Relaxed structures from a DFT study of C on Se's site in free-standing monolayer WSe2 (2H) under 4% biaxial tension

They can include metastable forms and reference structures, such as a clean host or a free molecule. Learned potentials proposed many of the starting structures, and made any amorphous part.

A slab (CSe71W36, charge +2), relaxed in r2SCAN+rVV10:
108
Lattice="20.5869 0 0 -10.2934 17.8287 0 0 0 19" pbc="T T F"
Se 0 1.981 7.785
Se 3.459 1.98 7.915
Se 17.129 1.98 7.915
Se -1.728 4.976 7.915
Se 1.729 4.976 7.915
Se -8.563 16.815 7.914
Se 8.564 16.815 7.915
Se 6.872 1.98 7.962
Se 10.294 1.983 7.979
Se 13.716 1.98 7.963
Se 5.149 4.954 7.962
Se 8.579 4.952 7.979
Se 12.009 4.952 7.979
Se 15.438 4.953 7.962
Se -3.434 7.932 7.963
Se 0 7.936 7.953
Se 3.435 7.932 7.963
Se 6.863 7.924 7.978
Se 10.294 7.923 7.984
Se 13.724 7.924 7.978
Se -5.148 10.894 7.979
Se -1.716 10.897 7.973
Se 1.717 10.897 7.973
Se 5.149 10.894 7.979
Se 8.578 10.894 7.978
Se 12.01 10.894 7.978
Se -6.856 13.859 7.962
Se -3.429 13.864 7.973
Se 0.001 13.866 7.976
Se 3.43 13.864 7.973
Se 6.857 13.859 7.962
Se 10.294 13.863 7.961
Se -5.135 16.832 7.952
Se -1.712 16.838 7.973
Se 1.713 16.838 7.973
Se 5.136 16.832 7.953
W 0.001 0.024 9.486
W 3.424 0.004 9.546
W 17.164 0.004 9.547
W -1.694 2.959 9.487
W 1.695 2.959 9.487
W 0 5.934 9.548
W 6.86 0.001 9.583
W 10.294 0 9.593
W 13.728 0.001 9.583
W 5.141 2.961 9.564
W 8.573 2.97 9.594
W 12.015 2.97 9.594
W 15.446 2.961 9.564
W -3.419 5.943 9.564
W 3.42 5.942 9.565
W 6.86 5.941 9.591
W 10.294 5.94 9.599
W 13.727 5.941 9.591
W -5.142 8.91 9.594
W -1.715 8.911 9.583
W 1.716 8.911 9.583
W 5.143 8.91 9.594
W 8.576 8.915 9.598
W 12.011 8.915 9.598
W -6.863 11.891 9.593
W -3.431 11.885 9.593
W 0 11.884 9.592
W 3.432 11.885 9.593
W 6.864 11.891 9.593
W 10.294 11.888 9.59
W -8.572 14.867 9.563
W -5.149 14.858 9.582
W -1.717 14.858 9.592
W 1.718 14.858 9.592
W 5.15 14.858 9.583
W 8.573 14.867 9.563
C 0.001 1.981 10.159
Se 3.367 1.98 11.157
Se 6.843 1.978 11.203
Se 10.294 1.98 11.21
Se 13.744 1.978 11.203
Se 17.22 1.98 11.158
Se -1.683 4.896 11.158
Se 1.684 4.896 11.158
Se 5.126 4.94 11.19
Se 8.572 4.949 11.212
Se 12.016 4.949 11.212
Se 15.462 4.94 11.19
Se -3.419 7.908 11.203
Se 0 7.9 11.189
Se 3.42 7.908 11.203
Se 6.857 7.919 11.212
Se 10.294 7.924 11.215
Se 13.731 7.919 11.212
Se -5.146 10.895 11.21
Se -1.714 10.888 11.207
Se 1.715 10.888 11.207
Se 5.147 10.895 11.21
Se 8.579 10.902 11.211
Se 12.008 10.902 11.211
Se -6.869 13.884 11.202
Se -3.437 13.871 11.207
Se 0 13.867 11.209
Se 3.437 13.871 11.207
Se 6.87 13.884 11.202
Se 10.294 13.891 11.189
Se -5.167 16.85 11.188
Se -1.722 16.84 11.207
Se 1.723 16.84 11.207
Se 5.168 16.85 11.188
Se -8.609 16.893 11.157
Se 8.61 16.893 11.157

A slab (CSe71W36, charge +1, net moment 1 μB), relaxed in r2SCAN+rVV10:
108
Lattice="20.5869 0 0 -10.2934 17.8287 0 0 0 19" pbc="T T F"
Se 0.001 1.981 7.771
Se 3.451 1.976 7.939
Se 17.137 1.976 7.939
Se -1.721 4.971 7.938
Se 1.722 4.971 7.939
Se -8.564 16.823 7.939
Se 8.565 16.823 7.939
Se 6.87 1.978 7.979
Se 10.294 1.982 7.991
Se 13.718 1.978 7.978
Se 5.146 4.951 7.977
Se 8.578 4.952 7.991
Se 12.01 4.952 7.991
Se 15.442 4.951 7.977
Se -3.432 7.931 7.978
Se 0 7.938 7.967
Se 3.433 7.931 7.978
Se 6.862 7.923 7.991
Se 10.294 7.924 7.996
Se 13.725 7.924 7.991
Se -5.148 10.894 7.992
Se -1.716 10.898 7.986
Se 1.717 10.898 7.986
Se 5.149 10.894 7.991
Se 8.578 10.895 7.991
Se 12.01 10.895 7.991
Se -6.857 13.861 7.979
Se -3.429 13.864 7.986
Se 0 13.866 7.989
Se 3.43 13.864 7.986
Se 6.857 13.861 7.979
Se 10.294 13.868 7.977
Se -5.134 16.831 7.968
Se -1.712 16.837 7.986
Se 1.713 16.837 7.986
Se 5.135 16.831 7.967
W 0 0.052 9.51
W -1.669 2.945 9.51
W 1.671 2.945 9.51
W 3.429 0.001 9.568
W 6.861 0 9.599
W 10.294 0 9.608
W 13.727 0 9.599
W 17.158 0.001 9.568
W 5.139 2.96 9.581
W 8.574 2.969 9.608
W 12.014 2.969 9.608
W 15.449 2.96 9.581
W -3.417 5.94 9.581
W 0 5.94 9.567
W 3.418 5.94 9.581
W 6.858 5.94 9.605
W 10.294 5.94 9.612
W 13.73 5.94 9.605
W -5.143 8.911 9.608
W -1.714 8.912 9.599
W 1.715 8.912 9.599
W 5.143 8.911 9.608
W 8.577 8.915 9.612
W 12.011 8.915 9.612
W -6.863 11.89 9.608
W -3.431 11.885 9.608
W 0 11.884 9.606
W 3.432 11.885 9.608
W 6.864 11.89 9.608
W 10.294 11.891 9.606
W -8.573 14.87 9.582
W -5.147 14.859 9.599
W -1.716 14.857 9.606
W 1.717 14.857 9.606
W 5.148 14.859 9.599
W 8.573 14.87 9.582
C 0 1.981 10.231
Se 3.367 1.978 11.175
Se 6.845 1.978 11.219
Se 10.294 1.981 11.226
Se 13.743 1.978 11.219
Se 17.221 1.978 11.175
Se -1.681 4.897 11.175
Se 1.681 4.897 11.175
Se 5.125 4.939 11.208
Se 8.572 4.949 11.227
Se 12.016 4.949 11.227
Se 15.462 4.939 11.207
Se -3.419 7.909 11.219
Se 0 7.906 11.208
Se 3.42 7.909 11.219
Se 6.857 7.919 11.227
Se 10.294 7.923 11.229
Se 13.731 7.919 11.227
Se -5.146 10.895 11.226
Se -1.714 10.89 11.223
Se 1.715 10.89 11.223
Se 5.147 10.895 11.226
Se 8.579 10.902 11.227
Se 12.008 10.902 11.227
Se -6.868 13.883 11.219
Se -3.435 13.87 11.224
Se 0 13.866 11.225
Se 3.436 13.87 11.223
Se 6.869 13.884 11.219
Se 10.294 13.892 11.208
Se -5.161 16.847 11.209
Se -1.72 16.84 11.224
Se 1.721 16.84 11.223
Se 5.162 16.847 11.208
Se -8.608 16.895 11.175
Se 8.608 16.895 11.175

A slab (CSe71W36), relaxed in r2SCAN+rVV10:
108
Lattice="20.5869 0 0 -10.2934 17.8287 0 0 0 19" pbc="T T F"
Se 0.001 1.98 7.754
Se 3.446 1.972 7.961
Se 6.87 1.977 7.995
Se 10.294 1.981 8.004
Se 13.718 1.977 7.995
Se 17.142 1.973 7.961
Se 5.144 4.95 7.991
Se -1.715 4.968 7.961
Se 1.716 4.968 7.961
Se 8.578 4.951 8.004
Se 12.01 4.951 8.004
Se 15.443 4.95 7.991
Se -3.431 7.931 7.995
Se 0 7.942 7.981
Se 3.432 7.931 7.994
Se 6.862 7.923 8.004
Se 10.294 7.923 8.007
Se 13.726 7.923 8.004
Se -5.147 10.894 8.004
Se -1.716 10.9 7.999
Se 1.717 10.9 7.999
Se 5.148 10.894 8.003
Se 8.578 10.895 8.004
Se 12.01 10.895 8.004
Se -6.855 13.862 7.995
Se -3.427 13.863 7.999
Se 0 13.866 8.001
Se 3.427 13.863 7.999
Se 6.856 13.862 7.994
Se 10.294 13.87 7.991
Se -8.564 16.829 7.961
Se -5.13 16.828 7.981
Se -1.71 16.836 7.999
Se 1.711 16.836 7.999
Se 5.131 16.828 7.981
Se 8.564 16.829 7.96
W 0.001 0.082 9.529
W -1.643 2.929 9.529
W 1.645 2.929 9.529
W 10.294 -0.001 9.623
W 5.137 2.959 9.598
W 8.576 2.969 9.623
W 12.012 2.969 9.623
W 15.452 2.96 9.597
W -3.416 5.938 9.597
W 0 5.949 9.586
W 3.416 5.939 9.597
W 6.856 5.938 9.62
W 10.294 5.941 9.626
W 13.732 5.939 9.62
W -5.143 8.912 9.623
W -1.713 8.915 9.614
W 1.714 8.915 9.614
W 5.144 8.912 9.623
W 8.577 8.915 9.626
W 12.011 8.915 9.626
W -6.862 11.888 9.623
W -3.431 11.885 9.623
W 0 11.886 9.622
W 3.432 11.885 9.623
W 6.862 11.889 9.622
W 10.294 11.893 9.62
W -8.573 14.872 9.598
W -5.144 14.858 9.615
W -1.714 14.856 9.622
W 1.715 14.856 9.622
W 5.145 14.858 9.614
W 8.574 14.872 9.597
W -6.857 17.825 9.586
W -3.431 17.825 9.615
W 3.432 17.826 9.614
W 6.857 17.825 9.586
C 0.001 1.98 10.3
Se 3.367 1.976 11.189
Se 6.847 1.977 11.234
Se 10.294 1.98 11.244
Se 13.742 1.977 11.234
Se 17.222 1.976 11.189
Se -1.679 4.898 11.189
Se 1.68 4.898 11.189
Se 5.125 4.939 11.225
Se 8.572 4.949 11.243
Se 12.016 4.949 11.243
Se 15.463 4.939 11.225
Se -3.419 7.911 11.234
Se 0 7.913 11.228
Se 3.42 7.911 11.234
Se 6.857 7.919 11.243
Se 10.294 7.923 11.246
Se 13.73 7.919 11.243
Se -5.146 10.895 11.244
Se -1.714 10.892 11.241
Se 1.715 10.892 11.241
Se 5.147 10.895 11.244
Se 8.579 10.902 11.243
Se 12.008 10.901 11.243
Se -6.867 13.882 11.234
Se -3.433 13.868 11.241
Se 0.001 13.866 11.243
Se 3.434 13.868 11.241
Se 6.868 13.882 11.233
Se 10.294 13.892 11.224
Se -5.155 16.843 11.228
Se -1.718 16.838 11.241
Se 1.719 16.838 11.241
Se 5.156 16.843 11.228
Se -8.606 16.896 11.189
Se 8.607 16.896 11.189

A slab (CSe71W36, charge -1, net moment 1 μB), relaxed in r2SCAN+rVV10:
108
Lattice="20.5869 0 0 -10.2934 17.8287 0 0 0 19" pbc="T T F"
Se 0 1.98 7.733
Se 3.428 1.981 7.99
Se 6.863 1.977 8.018
Se 10.294 1.979 8.027
Se 13.725 1.977 8.018
Se 17.159 1.98 7.989
Se -1.713 4.949 7.989
Se 1.715 4.949 7.99
Se 8.578 4.949 8.028
Se 12.01 4.949 8.028
Se 5.146 4.951 8.011
Se 15.442 4.951 8.011
Se -3.428 7.925 8.018
Se 0.001 7.929 8.006
Se 3.429 7.925 8.018
Se 6.86 7.924 8.028
Se 10.294 7.923 8.03
Se 13.728 7.924 8.028
Se -5.145 10.895 8.027
Se -1.715 10.896 8.025
Se 1.716 10.896 8.026
Se 5.146 10.895 8.027
Se 8.576 10.896 8.028
Se 12.011 10.896 8.028
Se -6.859 13.868 8.018
Se -3.429 13.866 8.025
Se 0 13.866 8.026
Se 3.43 13.866 8.026
Se 6.86 13.868 8.018
Se 10.294 13.868 8.011
Se -8.579 16.841 7.989
Se -5.142 16.835 8.006
Se -1.714 16.836 8.026
Se 1.715 16.836 8.026
Se 5.142 16.835 8.006
Se 8.58 16.84 7.99
W 3.427 0.002 9.61
W 10.294 -0.001 9.646
W 17.16 0.002 9.61
W 0 0.144 9.559
W -1.591 2.898 9.558
W 1.59 2.898 9.559
W 5.137 2.971 9.622
W 8.574 2.965 9.645
W 12.014 2.965 9.645
W 15.451 2.97 9.622
W -3.425 5.933 9.622
W 0.001 5.937 9.61
W 3.427 5.934 9.622
W 6.856 5.938 9.642
W 10.294 5.94 9.648
W 13.733 5.938 9.642
W -5.139 8.912 9.645
W -1.71 8.909 9.638
W 1.711 8.908 9.638
W 5.14 8.913 9.645
W 8.577 8.915 9.648
W 12.011 8.915 9.648
W -6.859 11.892 9.645
W -3.43 11.885 9.646
W 0 11.886 9.646
W 3.431 11.885 9.646
W 6.86 11.892 9.645
W 10.294 11.894 9.642
W -8.582 14.866 9.622
W -5.148 14.864 9.638
W -1.715 14.856 9.646
W 1.716 14.856 9.646
W 5.149 14.864 9.638
W 8.583 14.866 9.622
W -3.438 17.826 9.638
W 3.439 17.826 9.639
C 0 1.98 10.466
Se 3.353 1.987 11.213
Se 17.235 1.986 11.213
Se -1.681 4.88 11.213
Se 1.683 4.881 11.213
Se 10.294 13.889 11.25
Se -8.623 16.903 11.213
Se 8.623 16.902 11.213
Se 6.841 1.978 11.257
Se 10.294 1.979 11.266
Se 13.747 1.978 11.257
Se 5.128 4.94 11.25
Se 8.572 4.948 11.264
Se 12.016 4.948 11.264
Se 15.461 4.94 11.25
Se -3.418 7.905 11.257
Se 0.001 7.9 11.252
Se 3.419 7.905 11.257
Se 6.856 7.92 11.264
Se 10.294 7.923 11.267
Se 13.732 7.919 11.264
Se -5.145 10.895 11.266
Se -1.714 10.888 11.263
Se 1.715 10.888 11.263
Se 5.146 10.895 11.266
Se 8.578 10.902 11.264
Se 12.01 10.902 11.264
Se -6.871 13.886 11.256
Se -3.436 13.87 11.263
Se 0 13.866 11.267
Se 3.436 13.87 11.263
Se 6.872 13.886 11.257
Se -5.167 16.849 11.252
Se -1.721 16.84 11.263
Se 1.722 16.839 11.263
Se 5.167 16.849 11.252

A slab (CSe71W36, charge -2), relaxed in r2SCAN+rVV10:
108
Lattice="20.5869 0 0 -10.2934 17.8287 0 0 0 19" pbc="T T F"
Se -0.006 1.974 7.714
Se 3.417 1.999 8.021
Se 6.863 1.976 8.034
Se 10.294 1.974 8.045
Se 13.725 1.975 8.035
Se 17.167 1.991 8.017
Se -1.718 4.931 8.016
Se 1.725 4.927 8.021
Se 8.581 4.946 8.047
Se 12.009 4.946 8.046
Se 5.158 4.957 8.025
Se 15.434 4.954 8.027
Se -3.425 7.922 8.035
Se 0.001 7.907 8.031
Se 3.428 7.924 8.034
Se 6.86 7.927 8.047
Se 10.295 7.923 8.047
Se 13.729 7.925 8.046
Se -5.142 10.896 8.045
Se -1.713 10.891 8.047
Se 1.714 10.891 8.048
Se 5.143 10.897 8.045
Se 8.574 10.896 8.046
Se 12.014 10.896 8.046
Se -6.859 13.87 8.035
Se -3.432 13.868 8.046
Se 0 13.865 8.047
Se 3.431 13.867 8.047
Se 6.859 13.868 8.035
Se 10.293 13.86 8.026
Se -8.594 16.845 8.014
Se -5.157 16.845 8.03
Se -1.718 16.836 8.047
Se 1.718 16.835 8.047
Se 5.153 16.841 8.028
Se 8.593 16.842 8.015
W 3.412 0.01 9.633
W 17.17 0.006 9.632
W -0.002 0.189 9.586
W -1.549 2.871 9.588
W 1.534 2.864 9.595
W 5.159 2.99 9.643
W 15.436 2.983 9.643
W 0.001 5.917 9.634
W 3.455 5.941 9.643
W 17.143 5.936 9.642
W 8.587 14.848 9.642
W 11.999 14.85 9.641
W 6.85 0 9.658
W 8.576 2.959 9.663
W 12.013 2.96 9.663
W 6.861 5.94 9.659
W 10.296 5.94 9.665
W 13.729 5.939 9.659
W -5.136 8.913 9.662
W -1.708 8.901 9.658
W 1.711 8.9 9.659
W 5.136 8.915 9.663
W 8.578 8.915 9.664
W 12.012 8.915 9.664
W -6.856 11.893 9.662
W -3.43 11.885 9.665
W 0 11.884 9.666
W 3.43 11.885 9.665
W 6.857 11.893 9.663
W 10.294 11.89 9.658
W -5.152 14.867 9.658
W -1.715 14.855 9.666
W 1.715 14.855 9.666
W 5.152 14.866 9.658
W 0 17.826 9.665
W 3.443 17.827 9.658
C -0.004 1.975 10.552
Se 3.352 2.008 11.231
Se 17.237 2 11.232
Se -1.695 4.866 11.234
Se 1.701 4.867 11.231
Se -8.639 16.897 11.234
Se 8.636 16.897 11.232
Se 6.844 1.979 11.279
Se 10.294 1.976 11.284
Se 13.745 1.978 11.278
Se 5.143 4.948 11.273
Se 8.576 4.946 11.279
Se 12.014 4.946 11.28
Se 15.451 4.945 11.271
Se -3.419 7.903 11.277
Se 0.001 7.882 11.271
Se 3.422 7.906 11.279
Se 6.858 7.923 11.279
Se 10.295 7.923 11.283
Se 13.732 7.921 11.279
Se -5.144 10.895 11.283
Se -1.713 10.883 11.281
Se 1.714 10.883 11.28
Se 5.145 10.896 11.284
Se 8.577 10.901 11.279
Se 12.011 10.901 11.279
Se -6.872 13.886 11.276
Se -3.438 13.872 11.281
Se 0 13.865 11.286
Se 3.438 13.871 11.281
Se 6.872 13.884 11.277
Se 10.294 13.878 11.27
Se -1.725 16.839 11.28
Se 1.724 16.839 11.281
Se -5.179 16.857 11.27
Se 5.176 16.854 11.271

A slab (CSe71W36, charge -2, net moment 2 μB), relaxed in r2SCAN+rVV10:
108
Lattice="20.5869 0 0 -10.2934 17.8287 0 0 0 19" pbc="T T F"
Se 0 1.981 7.732
Se 3.429 1.981 7.992
Se 6.862 1.977 8.024
Se 10.294 1.98 8.035
Se 13.726 1.977 8.024
Se 17.159 1.979 7.991
Se -1.712 4.949 7.993
Se 1.714 4.949 7.993
Se 8.578 4.95 8.034
Se 12.01 4.95 8.034
Se 5.145 4.951 8.018
Se 15.443 4.95 8.019
Se -3.428 7.924 8.023
Se 0 7.928 8.012
Se 3.429 7.925 8.023
Se 6.86 7.924 8.035
Se 10.294 7.923 8.038
Se 13.728 7.923 8.035
Se -5.144 10.894 8.035
Se -1.714 10.896 8.032
Se 1.715 10.895 8.032
Se 5.145 10.894 8.034
Se 8.576 10.897 8.036
Se 12.012 10.897 8.036
Se -6.858 13.868 8.025
Se -3.43 13.866 8.033
Se 0 13.865 8.033
Se 3.43 13.866 8.033
Se 6.859 13.867 8.025
Se 10.294 13.869 8.019
Se -8.581 16.843 7.997
Se -5.142 16.835 8.012
Se -1.714 16.837 8.032
Se 1.714 16.836 8.032
Se 5.142 16.834 8.012
Se 8.58 16.842 7.997
W 3.427 0.005 9.613
W 17.16 0.004 9.613
W -0.001 0.153 9.563
W -1.59 2.897 9.556
W 1.589 2.898 9.557
W 5.134 2.968 9.624
W 8.573 2.967 9.649
W 12.016 2.967 9.649
W 15.455 2.967 9.625
W -3.421 5.933 9.626
W 0.001 5.934 9.612
W 3.423 5.934 9.626
W 6.856 5.937 9.646
W 13.732 5.937 9.646
W -5.138 8.91 9.649
W -1.711 8.907 9.642
W 1.712 8.907 9.642
W 5.139 8.911 9.649
W -6.858 11.891 9.65
W 6.859 11.891 9.65
W 10.294 11.894 9.646
W -8.581 14.867 9.626
W -5.149 14.864 9.642
W -1.715 14.857 9.65
W 1.715 14.857 9.65
W 5.15 14.864 9.642
W 8.581 14.866 9.626
W -3.439 17.826 9.642
W 3.439 17.826 9.642
W 10.294 -0.001 9.65
W 10.294 5.939 9.653
W 8.576 8.914 9.653
W 12.012 8.914 9.653
W -3.43 11.885 9.65
W 0 11.884 9.65
W 3.431 11.884 9.65
C -0.002 1.982 10.468
Se 3.35 1.989 11.212
Se 17.237 1.987 11.213
Se -1.679 4.877 11.212
Se 1.681 4.878 11.212
Se 5.126 4.938 11.25
Se 15.462 4.938 11.25
Se -8.624 16.904 11.213
Se 8.623 16.903 11.213
Se 6.84 1.979 11.257
Se 10.294 1.98 11.266
Se 13.749 1.978 11.257
Se 8.572 4.948 11.266
Se 12.016 4.948 11.266
Se -3.417 7.904 11.259
Se 0 7.898 11.251
Se 3.419 7.905 11.259
Se 6.855 7.919 11.265
Se 10.294 7.923 11.268
Se 13.733 7.919 11.265
Se -5.144 10.894 11.267
Se -1.714 10.887 11.264
Se 1.714 10.887 11.264
Se 5.145 10.894 11.267
Se 8.578 10.903 11.265
Se 12.01 10.903 11.265
Se -6.87 13.886 11.258
Se -3.436 13.871 11.264
Se 0 13.865 11.267
Se 3.437 13.871 11.264
Se 6.871 13.886 11.258
Se 10.294 13.89 11.251
Se -1.722 16.84 11.264
Se 1.722 16.84 11.264
Se 5.168 16.85 11.252
Se -5.168 16.85 11.252

A slab (CSe71W36, charge -2), relaxed in HSE06:
108
Lattice="20.5122 0 0 -10.2561 17.7641 0 0 0 19" pbc="T T F"
Se -0.007 1.977 7.719
Se 3.4 1.991 8.024
Se 6.835 1.971 8.038
Se 10.257 1.969 8.047
Se 13.679 1.969 8.038
Se 17.107 1.981 8.016
Se -1.709 4.919 8.016
Se 1.716 4.913 8.024
Se 5.14 4.941 8.027
Se 8.55 4.929 8.049
Se 11.966 4.929 8.048
Se 15.379 4.937 8.028
Se -3.413 7.894 8.038
Se 0.002 7.885 8.031
Se 3.417 7.895 8.038
Se 6.836 7.899 8.049
Se 10.258 7.894 8.049
Se 13.68 7.897 8.048
Se -5.124 10.857 8.047
Se -1.707 10.854 8.049
Se 5.125 10.858 8.047
Se 8.542 10.855 8.049
Se 11.971 10.855 8.049
Se -6.836 13.82 8.038
Se 0 13.817 8.049
Se 6.836 13.818 8.038
Se 10.256 13.803 8.028
Se -8.57 16.784 8.023
Se -5.142 16.785 8.033
Se 1.713 16.776 8.05
Se 5.138 16.78 8.031
Se 8.568 16.781 8.024
Se 1.708 10.853 8.05
Se -3.421 13.82 8.05
Se 3.42 13.819 8.05
Se -1.714 16.777 8.05
W 3.398 0.012 9.634
W 17.108 0.008 9.632
W -0.002 0.203 9.591
W -1.552 2.87 9.58
W 1.531 2.86 9.592
W 5.136 2.983 9.642
W 15.386 2.975 9.641
W 0.001 5.904 9.632
W 3.442 5.918 9.643
W 17.082 5.913 9.641
W 8.561 14.785 9.643
W 11.95 14.786 9.642
W 6.823 0.001 9.658
W 10.257 -0.001 9.664
W 13.688 -0.002 9.657
W 8.545 2.951 9.661
W 11.97 2.952 9.661
W 6.837 5.92 9.658
W 10.259 5.919 9.663
W 13.68 5.918 9.657
W -5.118 8.882 9.661
W -1.701 8.871 9.657
W 1.704 8.87 9.657
W 5.12 8.885 9.662
W 8.548 8.882 9.663
W 11.968 8.881 9.663
W -6.83 11.849 9.661
W -3.418 11.842 9.664
W 0 11.843 9.665
W 3.419 11.842 9.664
W 6.831 11.849 9.662
W 10.256 11.844 9.658
W -5.136 14.815 9.658
W -1.709 14.803 9.665
W 1.709 14.803 9.665
W 5.136 14.813 9.658
C -0.007 1.977 10.548
Se 3.338 2.003 11.228
Se 17.176 1.995 11.228
Se -1.686 4.852 11.228
Se 1.692 4.853 11.226
Se -8.613 16.833 11.228
Se 8.609 16.833 11.226
Se 6.817 1.975 11.273
Se 10.258 1.971 11.279
Se 13.698 1.973 11.271
Se 5.125 4.932 11.269
Se 8.545 4.929 11.274
Se 11.972 4.929 11.274
Se 15.395 4.928 11.267
Se -3.407 7.875 11.27
Se 0.001 7.859 11.267
Se 3.41 7.878 11.273
Se 6.833 7.895 11.274
Se 10.258 7.894 11.278
Se 13.683 7.892 11.274
Se -1.707 10.846 11.275
Se 1.708 10.846 11.275
Se -5.125 10.856 11.278
Se 5.126 10.857 11.28
Se 8.545 10.86 11.275
Se 11.969 10.86 11.274
Se -6.848 13.834 11.273
Se -3.427 13.823 11.275
Se 0 13.816 11.281
Se 3.426 13.822 11.276
Se 6.848 13.832 11.273
Se 10.257 13.821 11.269
Se -5.163 16.797 11.267
Se -1.719 16.781 11.275
Se 1.719 16.78 11.276
Se 5.16 16.794 11.267

A slab (CSe71W36), relaxed in HSE06:
108
Lattice="20.5122 0 0 -10.2561 17.7641 0 0 0 19" pbc="T T F"
Se 0 1.974 7.779
Se 3.443 1.969 7.933
Se 17.07 1.969 7.933
Se -1.717 4.957 7.933
Se 1.717 4.957 7.933
Se -8.531 16.759 7.933
Se 8.531 16.759 7.933
Se 6.847 1.971 7.974
Se 10.256 1.975 7.986
Se 13.665 1.971 7.974
Se 5.13 4.935 7.973
Se 8.548 4.935 7.986
Se 11.965 4.935 7.986
Se 15.383 4.935 7.973
Se -3.421 7.905 7.974
Se 0 7.913 7.962
Se 3.422 7.905 7.974
Se 6.838 7.896 7.986
Se 10.256 7.895 7.99
Se 13.674 7.896 7.986
Se -5.129 10.855 7.986
Se -1.71 10.861 7.98
Se 1.71 10.861 7.98
Se 5.129 10.855 7.986
Se 8.547 10.855 7.986
Se 11.966 10.855 7.986
Se -6.83 13.809 7.974
Se -3.415 13.813 7.98
Se 0 13.816 7.983
Se 3.415 13.813 7.98
Se 6.831 13.809 7.974
Se 10.256 13.815 7.973
Se -5.112 16.768 7.962
Se -1.704 16.775 7.98
Se 1.705 16.775 7.98
Se 5.113 16.768 7.962
W 0 0.047 9.5
W -1.668 2.937 9.5
W 1.668 2.937 9.5
W 3.419 0 9.559
W 6.838 -0.001 9.591
W 10.256 -0.001 9.6
W 13.674 -0.001 9.591
W 17.093 0 9.559
W 5.121 2.95 9.574
W 15.392 2.95 9.574
W 8.544 2.959 9.601
W 11.968 2.959 9.601
W -3.405 5.92 9.574
W 0 5.922 9.559
W 3.406 5.921 9.574
W 6.834 5.919 9.598
W 10.256 5.92 9.605
W 13.679 5.919 9.598
W -5.125 8.88 9.601
W -1.709 8.883 9.591
W 1.709 8.883 9.591
W 5.126 8.88 9.601
W 8.545 8.883 9.605
W 11.967 8.883 9.605
W -6.838 11.846 9.601
W -3.418 11.843 9.6
W 0 11.842 9.599
W 3.418 11.843 9.6
W 6.838 11.846 9.601
W 10.256 11.847 9.598
W -8.541 14.815 9.574
W -5.127 14.803 9.591
W -1.709 14.803 9.599
W 1.71 14.803 9.599
W 5.127 14.803 9.591
W 8.541 14.815 9.574
C 0 1.974 10.217
Se 3.358 1.971 11.163
Se 6.822 1.971 11.208
Se 10.256 1.973 11.217
Se 13.69 1.971 11.208
Se 17.154 1.971 11.163
Se -1.676 4.883 11.163
Se 1.677 4.883 11.163
Se 5.108 4.923 11.198
Se 8.541 4.932 11.219
Se 11.971 4.932 11.219
Se 15.404 4.923 11.198
Se -3.408 7.883 11.208
Se 0 7.881 11.197
Se 3.409 7.883 11.208
Se 6.833 7.891 11.219
Se 10.256 7.895 11.221
Se 13.68 7.891 11.219
Se -5.127 10.856 11.218
Se -1.708 10.852 11.215
Se 1.709 10.852 11.215
Se 5.128 10.856 11.218
Se 8.548 10.862 11.219
Se 11.965 10.862 11.219
Se -6.842 13.831 11.208
Se -3.421 13.819 11.214
Se 0 13.816 11.216
Se 3.422 13.819 11.215
Se 6.843 13.831 11.208
Se 10.256 13.839 11.198
Se -8.574 16.831 11.163
Se -5.14 16.784 11.197
Se -1.713 16.778 11.214
Se 1.713 16.778 11.214
Se 5.141 16.784 11.197
Se 8.575 16.831 11.163
